Relaxed structures: Pm-3m ZrRu(110) on P-3m1 Sb2Te(0001)

10 cells of ZrRu(110) on 9 of Sb2Te(0001), with [1-1-1] along [5-4-10]; the film is strained by +2.0% and −4.9% in the plane and +0.4% along its normal. The learned potential PET-MAD placed the film on the substrate, for up to three pairs of terminations. DFT then relaxed up to 6 Å on each side of the interface, with the rest of the substrate held and the rest of the film rigid, and the same atoms of each slab alone.

The interface (50 Ru, 54 Sb, 27 Te and 50 Zr atoms), relaxed in r2SCAN+rVV10:
181
Lattice="-2.1579 11.2126 0 -12.9472 0 0 0 0 40.32" pbc="T T F"
Te -12.947 2.493 6.778
Te -8.631 2.493 6.778
Te -4.315 2.493 6.778
Te -10.789 6.23 6.778
Te -6.473 6.23 6.778
Te -2.158 6.23 6.778
Te -12.947 9.968 6.778
Te -8.631 9.968 6.778
Te -4.315 9.968 6.778
Sb -10.785 1.25 8.456
Sb -6.469 1.25 8.456
Sb -2.153 1.25 8.456
Sb -12.943 4.988 8.456
Sb -8.627 4.988 8.456
Sb -4.311 4.988 8.456
Sb -10.785 8.726 8.456
Sb -6.469 8.726 8.456
Sb -2.153 8.726 8.456
Te -8.631 0.002 10.419
Te -4.315 0.002 10.419
Te 0.001 0.002 10.419
Te -10.789 3.739 10.419
Te -6.473 3.739 10.419
Te -2.157 3.739 10.419
Te -12.947 7.477 10.419
Te -8.631 7.477 10.419
Te -4.315 7.477 10.419
Sb -12.947 2.492 12.339
Sb -8.632 2.492 12.339
Sb -4.316 2.492 12.339
Sb -10.789 6.229 12.339
Sb -6.474 6.229 12.339
Sb -2.158 6.229 12.339
Sb -12.947 9.967 12.339
Sb -8.632 9.967 12.339
Sb -4.316 9.967 12.339
Te -10.789 1.246 14.029
Te -6.474 1.246 14.029
Te -2.158 1.246 14.029
Te -12.947 4.983 14.029
Te -8.632 4.983 14.029
Te -4.316 4.983 14.029
Te -10.789 8.721 14.029
Te -6.474 8.721 14.029
Te -2.158 8.721 14.029
Sb -8.632 0 16.58
Sb -4.316 0 16.58
Sb 0 0 16.58
Sb -10.789 3.737 16.58
Sb -6.474 3.737 16.58
Sb -2.158 3.737 16.58
Sb -12.947 7.475 16.58
Sb -8.632 7.475 16.58
Sb -4.316 7.475 16.58
Sb -8.674 2.473 18.136
Sb -4.305 2.508 18.143
Sb -12.936 2.557 18.089
Sb -6.457 6.224 18.12
Sb -2.157 6.216 18.122
Sb -12.948 9.941 18.062
Sb -4.308 10.003 18.112
Sb -10.777 6.294 18.165
Sb -8.662 9.916 18.154
Sb -11 1.063 20.067
Sb -12.833 4.936 20.194
Sb -6.607 1.296 20.312
Sb -10.833 8.797 20.271
Sb -4.306 4.891 20.438
Sb -1.823 1.19 20.518
Sb -6.387 9.152 20.484
Sb -8.771 5.646 21.592
Sb -10.836 3.346 21.7
Sb -1.858 7.702 21.652
Sb -6.572 3.735 21.798
Sb -4.193 0.479 21.912
Sb -8.892 0.579 21.894
Sb -1.936 3.719 21.894
Sb -14.77 10.559 22.045
Sb -4.705 7.339 22.099
Sb -8.68 8.796 22.146
Sb -11.761 6.784 22.24
Zr -1.533 0.465 24.161
Zr -6.845 1.457 24.154
Zr -12.25 2.633 24.24
Zr -4.648 3.756 24.221
Zr -10.108 4.842 24.235
Zr -2.479 5.995 24.242
Zr -5.846 9.387 24.215
Ru -9.533 2.04 24.343
Zr -7.898 7.014 24.312
Zr -13.385 8.28 24.258
Ru -3.205 8.894 24.261
Zr -11.17 10.376 24.326
Ru -4.204 0.964 24.442
Ru -1.96 3.219 24.436
Ru -7.375 4.302 24.357
Ru -13.902 11.033 24.436
Ru -12.747 5.447 24.472
Ru -5.199 6.543 24.486
Ru -10.634 7.657 24.501
Ru -8.523 9.917 24.491
Ru -7.933 0.39 26.59
Zr -10.63 0.954 26.617
Ru -0.396 1.509 26.592
Zr -3.077 2.076 26.646
Ru -5.774 2.625 26.559
Zr -8.465 3.163 26.574
Ru -11.16 3.721 26.606
Zr -0.907 4.312 26.647
Ru -3.611 4.867 26.601
Zr -6.301 5.397 26.648
Ru -8.991 5.954 26.617
Zr -11.712 6.547 26.632
Ru -1.478 7.121 26.591
Zr -4.156 7.691 26.602
Ru -6.852 8.236 26.618
Ru -12.27 9.364 26.639
Zr -2.035 9.934 26.595
Ru -4.72 10.487 26.553
Zr -7.404 11.047 26.645
Zr -9.538 8.774 26.672
Zr -1.459 0.38 28.933
Ru -4.156 0.941 28.933
Zr -6.853 1.502 28.933
Ru -9.551 2.062 28.933
Zr -12.248 2.623 28.933
Ru -1.998 3.183 28.933
Zr -4.696 3.744 28.933
Ru -7.393 4.305 28.933
Zr -10.09 4.865 28.933
Ru -12.788 5.426 28.933
Zr -2.538 5.987 28.933
Ru -5.235 6.547 28.933
Zr -7.932 7.108 28.933
Ru -10.63 7.668 28.933
Zr -13.327 8.229 28.933
Ru -3.077 8.79 28.933
Zr -5.774 9.35 28.933
Ru -8.472 9.911 28.933
Zr -11.169 10.472 28.933
Ru -13.866 11.032 28.933
Ru -7.93 0.378 31.265
Zr -10.625 0.943 31.282
Ru -0.377 1.5 31.265
Zr -3.072 2.064 31.282
Ru -5.772 2.621 31.265
Zr -8.467 3.185 31.282
Ru -11.166 3.742 31.265
Zr -0.914 4.306 31.282
Ru -3.614 4.863 31.265
Zr -6.309 5.428 31.282
Ru -9.009 5.985 31.265
Zr -11.704 6.549 31.282
Ru -1.456 7.106 31.265
Zr -4.151 7.67 31.282
Ru -6.851 8.227 31.265
Zr -9.546 8.791 31.282
Ru -12.245 9.348 31.265
Zr -1.993 9.913 31.282
Ru -4.693 10.47 31.265
Zr -7.388 11.034 31.282
Ru -4.149 0.939 33.362
Ru -9.543 2.06 33.362
Ru -1.991 3.181 33.362
Ru -7.385 4.302 33.362
Ru -12.78 5.423 33.362
Ru -5.228 6.545 33.362
Ru -10.622 7.666 33.362
Ru -3.07 8.787 33.362
Ru -8.464 9.909 33.362
Ru -13.859 11.03 33.362
Zr -1.45 0.386 33.615
Zr -6.845 1.507 33.615
Zr -12.24 2.628 33.615
Zr -4.687 3.75 33.615
Zr -10.082 4.871 33.615
Zr -2.529 5.992 33.615
Zr -7.924 7.113 33.615
Zr -13.319 8.235 33.615
Zr -5.766 9.356 33.615
Zr -11.161 10.477 33.615

The strained slab of Pm-3m ZrRu(110) alone (50 Ru and 50 Zr atoms), relaxed in r2SCAN+rVV10:
100
Lattice="-2.1579 11.2126 0 -12.9472 0 0 0 0 22.4" pbc="T T F"
Zr -1.462 0.404 6.525
Zr -6.857 1.526 6.525
Zr -12.252 2.647 6.525
Zr -4.699 3.768 6.525
Zr -10.094 4.889 6.525
Zr -2.541 6.011 6.525
Zr -7.936 7.132 6.525
Zr -13.33 8.253 6.525
Zr -5.778 9.374 6.525
Zr -11.173 10.496 6.525
Ru -4.159 0.964 6.75
Ru -9.554 2.085 6.75
Ru -2.001 3.207 6.75
Ru -7.396 4.328 6.75
Ru -12.791 5.449 6.75
Ru -5.238 6.571 6.75
Ru -10.633 7.692 6.75
Ru -3.08 8.813 6.75
Ru -8.475 9.934 6.75
Ru -13.869 11.056 6.75
Ru -7.936 0.404 8.875
Zr -10.634 0.965 8.87
Ru -0.384 1.525 8.875
Zr -3.081 2.086 8.87
Ru -5.778 2.647 8.875
Zr -8.476 3.208 8.87
Ru -11.173 3.768 8.875
Zr -0.923 4.329 8.87
Ru -3.621 4.889 8.875
Zr -6.318 5.45 8.87
Ru -9.015 6.011 8.875
Zr -11.713 6.572 8.87
Ru -1.463 7.132 8.875
Zr -4.16 7.693 8.87
Ru -6.857 8.253 8.875
Zr -9.555 8.814 8.87
Ru -12.252 9.374 8.875
Zr -2.002 9.935 8.87
Ru -4.699 10.495 8.875
Zr -7.397 11.056 8.87
Zr -1.464 0.404 11.198
Ru -4.161 0.965 11.198
Zr -6.858 1.526 11.198
Ru -9.556 2.086 11.198
Zr -12.253 2.647 11.198
Ru -2.003 3.207 11.198
Zr -4.7 3.768 11.198
Ru -7.398 4.329 11.198
Zr -10.095 4.889 11.198
Ru -12.792 5.45 11.198
Zr -2.542 6.011 11.198
Ru -5.24 6.571 11.198
Zr -7.937 7.132 11.198
Ru -10.634 7.692 11.198
Zr -13.332 8.253 11.198
Ru -3.082 8.814 11.198
Zr -5.779 9.374 11.198
Ru -8.476 9.935 11.198
Zr -11.174 10.496 11.198
Ru -13.871 11.056 11.198
Ru -7.934 0.402 13.53
Zr -10.629 0.967 13.547
Ru -0.382 1.524 13.53
Zr -3.077 2.088 13.547
Ru -5.777 2.645 13.53
Zr -8.472 3.209 13.547
Ru -11.171 3.766 13.53
Zr -0.919 4.33 13.547
Ru -3.619 4.887 13.53
Zr -6.314 5.452 13.547
Ru -9.013 6.009 13.53
Zr -11.708 6.573 13.547
Ru -1.461 7.13 13.53
Zr -4.156 7.694 13.547
Ru -6.855 8.251 13.53
Zr -9.551 8.815 13.547
Ru -12.25 9.372 13.53
Zr -1.998 9.937 13.547
Ru -4.698 10.494 13.53
Zr -7.393 11.058 13.547
Ru -4.153 0.963 15.627
Ru -9.548 2.084 15.627
Ru -1.995 3.205 15.627
Ru -7.39 4.326 15.627
Ru -12.785 5.447 15.627
Ru -5.232 6.569 15.627
Ru -10.627 7.69 15.627
Ru -3.074 8.811 15.627
Ru -8.469 9.933 15.627
Ru -13.864 11.054 15.627
Zr -1.455 0.41 15.88
Zr -6.85 1.531 15.88
Zr -12.244 2.652 15.88
Zr -4.692 3.774 15.88
Zr -10.086 4.895 15.88
Zr -2.534 6.016 15.88
Zr -7.929 7.137 15.88
Zr -13.323 8.259 15.88
Zr -5.771 9.38 15.88
Zr -11.165 10.501 15.88

The interface (50 Ru, 54 Sb, 27 Te and 50 Zr atoms), relaxed in r2SCAN+rVV10:
181
Lattice="-2.1579 11.2126 0 -12.9472 0 0 0 0 40.32" pbc="T T F"
Sb -12.943 0.003 6.637
Sb -8.627 0.003 6.637
Sb -4.311 0.003 6.637
Sb -10.785 3.74 6.637
Sb -6.469 3.74 6.637
Sb -2.154 3.74 6.637
Sb -12.943 7.478 6.637
Sb -8.627 7.478 6.637
Sb -4.311 7.478 6.637
Sb -12.942 2.499 8.153
Sb -8.626 2.499 8.153
Sb -4.31 2.499 8.153
Sb -10.784 6.237 8.153
Sb -6.468 6.237 8.153
Sb -2.152 6.237 8.153
Sb -12.942 9.975 8.153
Sb -8.626 9.975 8.153
Sb -4.31 9.975 8.153
Sb -10.793 1.243 10.454
Sb -6.477 1.243 10.454
Sb -2.162 1.243 10.454
Sb -12.951 4.981 10.454
Sb -8.635 4.981 10.454
Sb -4.319 4.981 10.454
Sb -10.793 8.718 10.454
Sb -6.477 8.718 10.454
Sb -2.162 8.718 10.454
Sb -8.632 0 11.968
Sb -4.316 0 11.968
Sb 0 0 11.968
Sb -10.789 3.737 11.968
Sb -6.474 3.737 11.968
Sb -2.158 3.737 11.968
Sb -12.947 7.475 11.968
Sb -8.632 7.475 11.968
Sb -4.316 7.475 11.968
Te -12.947 2.492 14.519
Te -8.632 2.492 14.519
Te -4.316 2.492 14.519
Te -10.789 6.229 14.519
Te -6.474 6.229 14.519
Te -2.158 6.229 14.519
Te -12.947 9.967 14.519
Te -8.632 9.967 14.519
Te -4.316 9.967 14.519
Sb -10.789 1.246 16.21
Sb -6.474 1.246 16.21
Sb -2.158 1.246 16.21
Sb -12.947 4.983 16.21
Sb -8.632 4.983 16.21
Sb -4.316 4.983 16.21
Sb -10.789 8.721 16.21
Sb -6.474 8.721 16.21
Sb -2.158 8.721 16.21
Te -8.6 7.543 17.854
Te -2.131 3.695 18.134
Te -10.862 3.767 18.134
Te -4.324 7.392 18.114
Te -12.963 7.479 18.138
Te -8.651 0 18.151
Te -4.25 0.05 18.219
Te -15.069 11.119 18.304
Te -6.606 3.767 18.429
Sb -4.369 9.746 19.831
Sb -8.634 9.98 19.909
Sb -10.219 6.212 19.981
Sb -8.831 2.35 20.113
Sb -7.252 6.058 20.074
Sb -13.24 2.674 20.195
Sb -13.018 9.756 20.182
Te -6.859 0.923 21.685
Sb -3.984 2.981 21.783
Te -2.043 0.822 21.895
Te -10.98 1.065 22.001
Sb -1.58 4.577 22.015
Te -10.397 8.573 21.974
Te -2.044 8.643 22.027
Te -6.636 9.392 22.051
Te -11.394 5.036 22.29
Te -7.721 4.098 22.409
Te -4.861 6.109 22.433
Zr -5.768 2.181 24.24
Zr -0.317 1.053 24.268
Zr -9.165 5.634 24.325
Zr -1.492 6.693 24.256
Zr -12.322 8.959 24.28
Zr -4.658 9.996 24.273
Zr -10.055 11.146 24.266
Ru -3.052 1.631 24.417
Zr -11.076 3.179 24.396
Zr -3.537 4.377 24.44
Zr -6.873 7.739 24.356
Ru -10.52 0.432 24.548
Ru -0.811 3.778 24.528
Ru -6.306 5.032 24.483
Ru -9.55 8.319 24.507
Ru -2.052 9.525 24.547
Ru -7.426 10.639 24.492
Ru -8.402 2.733 24.609
Ru -11.913 6.282 24.561
Ru -4.178 7.262 24.632
Zr -4.138 0.502 26.661
Ru -6.823 1.052 26.687
Ru -12.215 2.168 26.716
Zr -1.951 2.716 26.703
Ru -4.672 3.286 26.681
Zr -7.388 3.869 26.726
Ru -10.077 4.425 26.705
Zr -12.777 4.996 26.699
Ru -2.519 5.562 26.724
Ru -7.939 6.674 26.702
Zr -10.652 7.255 26.717
Ru -13.343 7.823 26.711
Ru -5.762 8.917 26.69
Zr -8.457 9.485 26.7
Ru -11.161 10.034 26.694
Zr -13.852 10.602 26.734
Ru -3.605 11.159 26.671
Zr -9.508 1.594 26.762
Zr -5.217 6.111 26.763
Zr -3.056 8.367 26.753
Ru -10.614 0.504 29.028
Zr -0.364 1.064 29.028
Ru -3.061 1.625 29.028
Zr -5.758 2.186 29.028
Ru -8.456 2.746 29.028
Zr -11.153 3.307 29.028
Ru -0.903 3.867 29.028
Zr -3.601 4.428 29.028
Ru -6.298 4.989 29.028
Zr -8.995 5.549 29.028
Ru -11.693 6.11 29.028
Zr -1.443 6.67 29.028
Ru -4.14 7.231 29.028
Zr -6.837 7.792 29.028
Ru -9.535 8.352 29.028
Zr -12.232 8.913 29.028
Ru -1.982 9.474 29.028
Zr -4.68 10.034 29.028
Ru -7.377 10.595 29.028
Zr -10.074 11.156 29.028
Zr -4.135 0.505 31.377
Ru -6.835 1.062 31.36
Zr -9.53 1.627 31.377
Ru -12.229 2.183 31.36
Zr -1.977 2.748 31.377
Ru -4.677 3.305 31.36
Zr -7.372 3.869 31.377
Ru -10.072 4.426 31.36
Zr -12.767 4.99 31.377
Ru -2.519 5.547 31.36
Zr -5.214 6.112 31.377
Ru -7.914 6.669 31.36
Zr -10.609 7.233 31.377
Ru -13.308 7.79 31.36
Zr -3.056 8.354 31.377
Ru -5.756 8.911 31.36
Zr -8.451 9.475 31.377
Ru -11.151 10.032 31.36
Zr -13.846 10.597 31.377
Ru -3.598 11.154 31.36
Ru -10.606 0.501 33.457
Ru -3.054 1.622 33.457
Ru -8.448 2.744 33.457
Ru -0.896 3.865 33.457
Ru -6.29 4.986 33.457
Ru -11.685 6.107 33.457
Ru -4.133 7.229 33.457
Ru -9.527 8.35 33.457
Ru -1.975 9.471 33.457
Ru -7.369 10.592 33.457
Zr -0.355 1.07 33.71
Zr -5.75 2.191 33.71
Zr -11.145 3.312 33.71
Zr -3.592 4.434 33.71
Zr -8.987 5.555 33.71
Zr -1.434 6.676 33.71
Zr -6.829 7.797 33.71
Zr -12.224 8.919 33.71
Zr -4.671 10.04 33.71
Zr -10.066 11.161 33.71
